Crystal record: NaLuBiI (P4/mmm)

NaLuBiI was modelled from NaLaAsI (P4/mmm; itself a randomly generated crystal) by replacing As by Bi, then replacing La by Lu.

Method
The geometry is from PBE (VASP, 500 eV cutoff) under symmetry constraints. Single-point runs followed with the hybrid r2SCANh (VASP) and r2SCAN+rVV10 (VASP). Values from the machine-learned potential MACE-MPA-0 follow a separate relaxation.

Computing times, on virtual CPUs of a shared server
Method | k-points | One run
PBE (VASP) | 8×8×6 | 71 s on 1 CPU
r2SCAN+rVV10 (VASP) | 8×8×6 | 8.7 min on 1 CPU
r2SCANh (VASP) | 5×5×3 | 4.9 min on 2 CPUs
MACE-MPA-0 | n/a | under 1 s on 1 CPU
One run is the wall time to compute the 4-atom cell from scratch, at fixed geometry with those k-points, plus any analysis of its bands, orbitals and charges, which differs between methods.

Spin-orbit coupling is left out of the properties listed below, though the crystal holds Bi and I. The formation energy's elemental references include the I2 molecule.

Structure
The crystal is tetragonal (P4/mmm). Its primitive cell in POSCAR format:
NaLuBiI
1.0
4.3994 0 0
0 4.3994 0
0 0 6.4928
Na Bi I Lu
1 1 1 1
Direct
0.5 0.5 0.5
0.5 0.5 0
0 0 0.5
0 0 0

Stability
At 0 K, MACE-MPA-0 finds no imaginary vibration in a supercell of 32 atoms.

Properties
Band gap (eV): PBE gives 0.00, r2SCANh gives 0.61, r2SCAN+rVV10 gives 0.20
Formation energy (eV/atom): PBE gives −0.875, MACE-MPA-0 gives −0.858
Volume per atom (Å³): PBE gives 31.42, MACE-MPA-0 gives 31.58
Bulk modulus (GPa): MACE-MPA-0 gives 35

It has no band gap in PBE.